Relaxed crystal structures

MgBe2Si2 (I4/mmm), relaxed in r2SCAN:
{"group": "I4/mmm", "cell": {"a": 3.779, "c": 9.781}, "sites": [["Mg", "2a", 0, 0, 0], ["Be", "4d", 0, 0.5, 0.25], ["Si", "4e", 0, 0, 0.3815]]}

LiMgSi (F-43m), relaxed in PBEsol:
{"group": "F-43m", "cell": {"a": 6.212}, "sites": [["Si", "4a", 0, 0, 0], ["Mg", "4c", 0.25, 0.25, 0.25], ["Li", "4d", 0.75, 0.75, 0.75]]}

MgBeSi (P63/mmc), relaxed in PBEsol:
{"group": "P6_3/mmc", "cell": {"a": 3.815, "c": 7.268}, "sites": [["Mg", "2a", 0, 0, 0], ["Be", "2c", "1/3", "2/3", 0.25], ["Si", "2d", "1/3", "2/3", 0.75]]}

MgRu2Si (Fm-3m), relaxed in r2SCAN:
{"group": "Fm-3m", "cell": {"a": 5.948}, "sites": [["Si", "4a", 0, 0, 0], ["Mg", "4b", 0.5, 0.5, 0.5], ["Ru", "8c", 0.25, 0.25, 0.25]]}

Li3MgSi2 (R3m), relaxed in r2SCAN:
{"group": "R3m", "cell": {"a": 4.434, "c": 18.178}, "sites": [["Si", "3a", 0, 0, 0.064], ["Si", "3a", 0, 0, 0.935], ["Mg", "3a", 0, 0, 0.2099], ["Li", "3a", 0, 0, 0.3747], ["Li", "3a", 0, 0, 0.6436], ["Li", "3a", 0, 0, 0.7911]]}

Li4MgSi2 (R3m), relaxed in r2SCAN:
{"group": "R3m", "cell": {"a": 4.447, "c": 18.832}, "sites": [["Si", "3a", 0, 0, 0.066], ["Si", "3a", 0, 0, 0.9285], ["Mg", "3a", 0, 0, 0.2093], ["Li", "3a", 0, 0, 0.3536], ["Li", "3a", 0, 0, 0.4822], ["Li", "3a", 0, 0, 0.6388], ["Li", "3a", 0, 0, 0.7792]]}

MgMo2Si4 (I4/mmm), relaxed in r2SCAN:
{"group": "I4/mmm", "cell": {"a": 3.234, "c": 19.309}, "sites": [["Mg", "2a", 0, 0, 0], ["Mo", "4e", 0, 0, 0.1496], ["Si", "4e", 0, 0, 0.283], ["Si", "4e", 0, 0, 0.4146]]}

Li5MgSi2 (P-4m2), relaxed in r2SCAN:
{"group": "P-4m2", "cell": {"a": 4.382, "c": 6.38}, "sites": [["Mg", "1a", 0, 0, 0], ["Li", "1b", 0.5, 0.5, 0], ["Li", "1c", 0.5, 0.5, 0.5], ["Li", "1d", 0, 0, 0.5], ["Si", "2g", 0, 0.5, 0.2575], ["Li", "2g", 0, 0.5, 0.7198]]}
